Relaxed structures from a DFT study of cyclo[CH2CH2CH2CH2CH2CH] adsorbed on Mo/Si-terminated tetragonal MoSi2(110)

They can include metastable forms and reference structures, such as a clean host or a free molecule. Learned potentials proposed many of the starting structures, and made any amorphous part.

A slab (C6H11Mo28Si56), relaxed in rev-vdW-DF2 with the first 42 atoms held:
101
Lattice="12.0174 0 0 -6.0044 10.4182 0 0 0 25" pbc="T T F"
Si 10.746 0.245 6
Mo 8.155 0.744 6
Si 5.564 1.243 6
Si 3.021 1.733 6
Mo 0.43 2.232 6
Si 9.857 2.732 6
Si 7.314 3.222 6
Mo 4.723 3.721 6
Si 2.132 4.22 6
Si -0.411 4.71 6
Mo -3.002 5.209 6
Si 6.424 5.708 6
Si 3.881 6.198 6
Mo 1.29 6.697 6
Si -1.301 7.197 6
Si -3.844 7.686 6
Mo 5.583 8.186 6
Si 2.992 8.685 6
Si 0.449 9.175 6
Mo -2.142 9.674 6
Si -4.733 10.173 6
Mo 0 0 8.274
Si 9.426 0.499 8.274
Si 6.884 0.989 8.274
Mo 4.293 1.488 8.274
Si 1.702 1.988 8.274
Si -0.841 2.477 8.274
Mo 8.585 2.977 8.274
Si 5.994 3.476 8.274
Si 3.451 3.966 8.274
Mo 0.86 4.465 8.274
Si -1.731 4.964 8.274
Si 7.744 5.454 8.274
Mo 5.153 5.953 8.274
Si 2.562 6.452 8.274
Si 0.019 6.942 8.274
Mo -2.572 7.441 8.274
Si 6.854 7.941 8.274
Si 4.312 8.431 8.274
Mo 1.721 8.93 8.274
Si -0.871 9.429 8.274
Si -3.413 9.919 8.274
Mo 8.157 0.745 10.52
Mo 0.423 2.237 10.508
Mo 4.724 3.718 10.53
Mo -2.997 5.21 10.511
Mo 1.291 6.697 10.522
Mo 5.585 8.187 10.51
Mo -2.137 9.676 10.523
Si 10.745 0.243 10.565
Si 5.568 1.241 10.584
Si 3.036 1.735 10.571
Si 9.861 2.732 10.569
Si 7.317 3.22 10.554
Si 2.137 4.217 10.587
Si -0.415 4.715 10.563
Si 6.427 5.714 10.561
Si 3.885 6.188 10.572
Si -1.296 7.198 10.568
Si -3.845 7.687 10.568
Si 2.995 8.683 10.568
Si 0.45 9.175 10.574
Si -4.729 10.174 10.566
Mo 0.001 0.005 12.716
Si 1.676 2.001 12.732
Mo 8.584 2.982 12.714
Mo 0.848 4.471 12.724
Mo 5.165 5.961 12.716
Mo -2.571 7.444 12.716
Mo 1.728 8.924 12.728
Si 9.393 0.508 12.824
Si 6.908 0.983 12.846
Mo 4.285 1.469 12.764
Si -0.823 2.468 12.826
Si 6.017 3.523 12.758
Si -1.755 4.965 12.827
Si 7.78 5.46 12.811
Si 2.558 6.435 12.803
Si 0.042 6.949 12.825
Si 6.833 7.952 12.815
Si 4.342 8.438 12.813
Si -0.895 9.436 12.832
Si -3.393 9.917 12.829
Si 3.443 3.98 13.148
H 4.234 2.138 14.795
C 3.685 3.147 14.942
H 1.734 2.143 15.125
H 1.331 4.621 15.091
H 5.559 4.191 15.399
H 3.805 5.915 15.364
C 2.388 2.826 15.695
C 4.588 3.97 15.876
C 1.633 4.104 16.044
C 3.893 5.279 16.269
H 2.645 2.281 16.625
H 0.692 3.874 16.568
H 4.809 3.374 16.783
C 2.5 5.057 16.873
H 4.524 5.843 16.975
H 1.989 6.024 17.009
H 2.614 4.617 17.881

A slab (C6H11Mo28Si56), relaxed in rev-vdW-DF2 with the first 42 atoms held:
101
Lattice="12.0174 0 0 -6.0044 10.4182 0 0 0 25" pbc="T T F"
Si 10.746 0.245 6
Mo 8.155 0.744 6
Si 5.564 1.243 6
Si 3.021 1.733 6
Mo 0.43 2.232 6
Si 9.857 2.732 6
Si 7.314 3.222 6
Mo 4.723 3.721 6
Si 2.132 4.22 6
Si -0.411 4.71 6
Mo -3.002 5.209 6
Si 6.424 5.708 6
Si 3.881 6.198 6
Mo 1.29 6.697 6
Si -1.301 7.197 6
Si -3.844 7.686 6
Mo 5.583 8.186 6
Si 2.992 8.685 6
Si 0.449 9.175 6
Mo -2.142 9.674 6
Si -4.733 10.173 6
Mo 0 0 8.274
Si 9.426 0.499 8.274
Si 6.884 0.989 8.274
Mo 4.293 1.488 8.274
Si 1.702 1.988 8.274
Si -0.841 2.477 8.274
Mo 8.585 2.977 8.274
Si 5.994 3.476 8.274
Si 3.451 3.966 8.274
Mo 0.86 4.465 8.274
Si -1.731 4.964 8.274
Si 7.744 5.454 8.274
Mo 5.153 5.953 8.274
Si 2.562 6.452 8.274
Si 0.019 6.942 8.274
Mo -2.572 7.441 8.274
Si 6.854 7.941 8.274
Si 4.312 8.431 8.274
Mo 1.721 8.93 8.274
Si -0.871 9.429 8.274
Si -3.413 9.919 8.274
Mo 8.149 0.748 10.518
Mo 0.425 2.23 10.521
Mo 4.72 3.719 10.511
Mo 9.014 5.206 10.52
Mo 1.288 6.698 10.512
Mo 5.569 8.193 10.498
Mo -2.138 9.676 10.518
Si 10.742 0.247 10.568
Si 5.562 1.244 10.567
Si 3.016 1.73 10.565
Si 9.855 2.732 10.576
Si 7.31 3.227 10.567
Si 2.134 4.221 10.567
Si -0.413 4.712 10.568
Si 6.42 5.725 10.577
Si 3.883 6.196 10.566
Si -1.299 7.195 10.561
Si -3.855 7.688 10.603
Si 2.995 8.685 10.562
Si 0.45 9.174 10.575
Si -4.743 10.158 10.577
Mo -0.004 0.017 12.741
Mo 4.283 1.484 12.72
Mo 8.575 2.986 12.728
Mo 0.863 4.467 12.719
Mo 5.149 5.936 12.726
Mo -2.535 7.435 12.718
Mo 1.738 8.929 12.723
Si 9.401 0.514 12.812
Si 6.904 0.982 12.821
Si 1.69 2.001 12.81
Si -0.814 2.487 12.827
Si 5.975 3.46 12.806
Si 3.475 3.966 12.816
Si -1.753 4.953 12.82
Si 7.749 5.519 12.805
Si 2.54 6.455 12.808
Si 0.046 6.947 12.818
Si 4.397 8.399 12.783
Si -0.885 9.441 12.826
Si -3.419 9.869 12.785
Si 6.835 7.948 13.394
H 11.966 0.077 14.866
H 4.191 8.57 15.258
C 7.053 7.947 15.352
H -3.666 9.704 15.37
H -4.139 7.224 15.505
H 5.434 6.496 15.607
C -4.539 9.303 15.917
C -5.682 10.31 15.923
C 5.817 7.412 16.104
C 4.679 8.429 16.24
H 0.657 0.883 16.266
H 10.319 0.101 16.705
C 5.148 9.798 16.736
H 3.898 8.026 16.905
H -4.2 9.174 16.964
H 6.135 7.093 17.116
H 5.469 9.728 17.792

A slab (C6H11Mo28Si56), relaxed in rev-vdW-DF2 with the first 42 atoms held:
101
Lattice="12.0174 0 0 -6.0044 10.4182 0 0 0 25" pbc="T T F"
Si 10.746 0.245 6
Mo 8.155 0.744 6
Si 5.564 1.243 6
Si 3.021 1.733 6
Mo 0.43 2.232 6
Si 9.857 2.732 6
Si 7.314 3.222 6
Mo 4.723 3.721 6
Si 2.132 4.22 6
Si -0.411 4.71 6
Mo -3.002 5.209 6
Si 6.424 5.708 6
Si 3.881 6.198 6
Mo 1.29 6.697 6
Si -1.301 7.197 6
Si -3.844 7.686 6
Mo 5.583 8.186 6
Si 2.992 8.685 6
Si 0.449 9.175 6
Mo -2.142 9.674 6
Si -4.733 10.173 6
Mo 0 0 8.274
Si 9.426 0.499 8.274
Si 6.884 0.989 8.274
Mo 4.293 1.488 8.274
Si 1.702 1.988 8.274
Si -0.841 2.477 8.274
Mo 8.585 2.977 8.274
Si 5.994 3.476 8.274
Si 3.451 3.966 8.274
Mo 0.86 4.465 8.274
Si -1.731 4.964 8.274
Si 7.744 5.454 8.274
Mo 5.153 5.953 8.274
Si 2.562 6.452 8.274
Si 0.019 6.942 8.274
Mo -2.572 7.441 8.274
Si 6.854 7.941 8.274
Si 4.312 8.431 8.274
Mo 1.721 8.93 8.274
Si -0.871 9.429 8.274
Si -3.413 9.919 8.274
Mo 8.152 0.741 10.522
Mo 0.431 2.234 10.512
Mo 4.725 3.716 10.511
Mo -2.995 5.205 10.514
Mo 1.289 6.702 10.526
Mo 5.602 8.182 10.496
Mo -2.141 9.673 10.514
Si 10.754 0.226 10.572
Si 5.564 1.24 10.571
Si 3.017 1.733 10.569
Si 9.86 2.727 10.564
Si 7.313 3.221 10.57
Si 2.136 4.225 10.563
Si -0.409 4.71 10.566
Si 6.425 5.705 10.563
Si 3.893 6.214 10.577
Si -1.304 7.197 10.575
Si -3.851 7.685 10.573
Si 3.008 8.681 10.607
Si 0.444 9.177 10.561
Si -4.734 10.173 10.569
Mo 0.003 0.018 12.73
Mo 4.287 1.488 12.721
Mo 8.592 2.966 12.719
Mo 0.869 4.474 12.719
Mo 5.158 5.931 12.719
Mo -2.59 7.436 12.728
Mo 1.684 8.939 12.741
Si 9.426 0.44 12.773
Si 6.904 1.01 12.821
Si 1.672 1.987 12.817
Si -0.822 2.495 12.81
Si 5.966 3.478 12.82
Si 3.463 3.964 12.807
Si -1.754 4.965 12.819
Si 7.764 5.44 12.798
Si 2.58 6.49 12.795
Si 0.029 6.923 12.821
Si 6.748 7.966 12.828
Si -0.904 9.428 12.822
Si -3.392 9.909 12.809
Si 4.309 8.437 13.424
H 1.613 9.012 14.864
H 9.286 0.646 15.242
H 2.718 6.778 15.431
C 4.274 8.311 15.392
H 5.102 7.596 15.562
H 5.498 10.108 15.639
C 1.835 8.698 15.932
C 2.991 7.708 15.961
C 4.631 9.616 16.128
C 9.474 0.19 16.231
H 0.897 8.238 16.281
H 7.344 0.275 16.643
C 2.166 9.968 16.714
H 9.756 1.027 16.891
H 3.161 7.417 17.017
H 4.972 9.354 17.149
H 2.255 9.692 17.782

A slab (C6H11Mo28Si56), relaxed in rev-vdW-DF2 with the first 42 atoms held:
101
Lattice="12.0174 0 0 -6.0044 10.4182 0 0 0 25" pbc="T T F"
Si 10.746 0.245 6
Mo 8.155 0.744 6
Si 5.564 1.243 6
Si 3.021 1.733 6
Mo 0.43 2.232 6
Si 9.857 2.732 6
Si 7.314 3.222 6
Mo 4.723 3.721 6
Si 2.132 4.22 6
Si -0.411 4.71 6
Mo -3.002 5.209 6
Si 6.424 5.708 6
Si 3.881 6.198 6
Mo 1.29 6.697 6
Si -1.301 7.197 6
Si -3.844 7.686 6
Mo 5.583 8.186 6
Si 2.992 8.685 6
Si 0.449 9.175 6
Mo -2.142 9.674 6
Si -4.733 10.173 6
Mo 0 0 8.274
Si 9.426 0.499 8.274
Si 6.884 0.989 8.274
Mo 4.293 1.488 8.274
Si 1.702 1.988 8.274
Si -0.841 2.477 8.274
Mo 8.585 2.977 8.274
Si 5.994 3.476 8.274
Si 3.451 3.966 8.274
Mo 0.86 4.465 8.274
Si -1.731 4.964 8.274
Si 7.744 5.454 8.274
Mo 5.153 5.953 8.274
Si 2.562 6.452 8.274
Si 0.019 6.942 8.274
Mo -2.572 7.441 8.274
Si 6.854 7.941 8.274
Si 4.312 8.431 8.274
Mo 1.721 8.93 8.274
Si -0.871 9.429 8.274
Si -3.413 9.919 8.274
Mo 8.157 0.742 10.515
Mo 0.429 2.235 10.512
Mo 4.715 3.719 10.524
Mo 9.015 5.207 10.522
Mo 1.284 6.7 10.511
Mo 5.579 8.192 10.509
Mo -2.145 9.677 10.52
Si 10.745 0.247 10.569
Si 5.556 1.255 10.575
Si 3.018 1.734 10.573
Si 9.863 2.731 10.56
Si 7.308 3.223 10.598
Si 2.138 4.221 10.569
Si -0.412 4.711 10.572
Si 6.417 5.699 10.578
Si 3.881 6.203 10.56
Si -1.304 7.194 10.565
Si -3.85 7.684 10.56
Si 2.992 8.684 10.57
Si 0.444 9.177 10.565
Si -4.73 10.174 10.57
Mo 0.003 -0.001 12.72
Mo 4.285 1.459 12.748
Mo 8.626 2.964 12.718
Mo 0.874 4.474 12.723
Mo 5.144 5.983 12.715
Mo -2.585 7.433 12.716
Mo 1.713 8.936 12.72
Si 9.407 0.486 12.818
Si 6.908 1.031 12.769
Si 1.675 1.992 12.818
Si -0.802 2.48 12.824
Si 3.501 3.971 12.811
Si -1.747 4.971 12.824
Si 7.741 5.423 12.819
Si 2.543 6.466 12.799
Si 0.039 6.941 12.814
Si 6.836 7.945 12.805
Si 4.336 8.441 12.818
Si -0.895 9.402 12.811
Si -3.388 9.906 12.826
Si 6.031 3.518 13.234
H 4.275 1.837 14.94
H 5.942 1.159 15.195
C 5.887 3.328 15.177
C 5.257 1.972 15.497
H 5.169 4.116 15.482
H 7.931 2.768 15.627
H 7.614 4.508 15.777
C 7.18 3.512 15.973
C 4.965 1.804 16.994
H 4.524 0.813 17.189
H 4.224 2.56 17.31
H 6.958 1.161 17.52
C 6.939 3.325 17.478
C 6.266 1.982 17.784
H 6.291 4.146 17.835
H 7.89 3.409 18.029
H 6.067 1.891 18.864

A slab (C6H11Mo28Si56), relaxed in rev-vdW-DF2 with the first 42 atoms held:
101
Lattice="12.0174 0 0 -6.0044 10.4182 0 0 0 25" pbc="T T F"
Si 10.746 0.245 6
Mo 8.155 0.744 6
Si 5.564 1.243 6
Si 3.021 1.733 6
Mo 0.43 2.232 6
Si 9.857 2.732 6
Si 7.314 3.222 6
Mo 4.723 3.721 6
Si 2.132 4.22 6
Si -0.411 4.71 6
Mo -3.002 5.209 6
Si 6.424 5.708 6
Si 3.881 6.198 6
Mo 1.29 6.697 6
Si -1.301 7.197 6
Si -3.844 7.686 6
Mo 5.583 8.186 6
Si 2.992 8.685 6
Si 0.449 9.175 6
Mo -2.142 9.674 6
Si -4.733 10.173 6
Mo 0 0 8.274
Si 9.426 0.499 8.274
Si 6.884 0.989 8.274
Mo 4.293 1.488 8.274
Si 1.702 1.988 8.274
Si -0.841 2.477 8.274
Mo 8.585 2.977 8.274
Si 5.994 3.476 8.274
Si 3.451 3.966 8.274
Mo 0.86 4.465 8.274
Si -1.731 4.964 8.274
Si 7.744 5.454 8.274
Mo 5.153 5.953 8.274
Si 2.562 6.452 8.274
Si 0.019 6.942 8.274
Mo -2.572 7.441 8.274
Si 6.854 7.941 8.274
Si 4.312 8.431 8.274
Mo 1.721 8.93 8.274
Si -0.871 9.429 8.274
Si -3.413 9.919 8.274
Mo 8.154 0.744 10.519
Mo 0.427 2.223 10.526
Mo 4.722 3.719 10.515
Mo -3.002 5.209 10.516
Mo 1.291 6.699 10.517
Mo 5.586 8.2 10.528
Mo -2.141 9.675 10.52
Si 10.751 0.246 10.587
Si 5.566 1.243 10.574
Si 3.023 1.734 10.564
Si 9.856 2.732 10.565
Si 7.312 3.221 10.568
Si 2.133 4.222 10.564
Si -0.412 4.713 10.565
Si 6.424 5.705 10.564
Si 3.881 6.196 10.565
Si -1.299 7.197 10.57
Si -3.843 7.686 10.565
Si 2.99 8.684 10.564
Si 0.447 9.174 10.575
Si -4.737 10.177 10.588
Mo 4.289 1.492 12.72
Mo 8.587 2.974 12.717
Mo 0.858 4.459 12.711
Mo 5.155 5.955 12.711
Mo -2.576 7.441 12.718
Mo 1.723 8.924 12.719
Si 9.395 0.496 12.803
Si 6.915 0.979 12.849
Si 1.696 2.01 12.809
Si -0.828 2.503 12.814
Si 5.972 3.47 12.821
Si 3.473 3.966 12.824
Si -1.754 4.965 12.827
Si 7.765 5.451 12.826
Si 2.54 6.452 12.828
Si 0.043 6.942 12.826
Si 6.83 7.911 12.818
Si 4.325 8.398 12.813
Si -3.385 9.912 12.806
Si -0.904 9.437 12.85
Mo 6.009 10.406 12.863
C 5.963 10.173 15.131
H 9.811 0.034 15.382
H 0.153 0.825 15.353
H -3.947 9.641 15.386
H 6.949 8.283 15.539
H 4.35 8.777 15.538
C -4.936 9.358 15.792
C 4.621 9.826 15.79
C -4.908 9.498 17.321
C 4.643 9.968 17.318
H 1.343 0.126 17.581
H 10.804 0.614 17.577
H 5.556 8.058 17.746
H -4.103 8.869 17.738
H 3.663 9.681 17.734
C 5.76 9.128 17.936
H 5.784 9.256 19.03
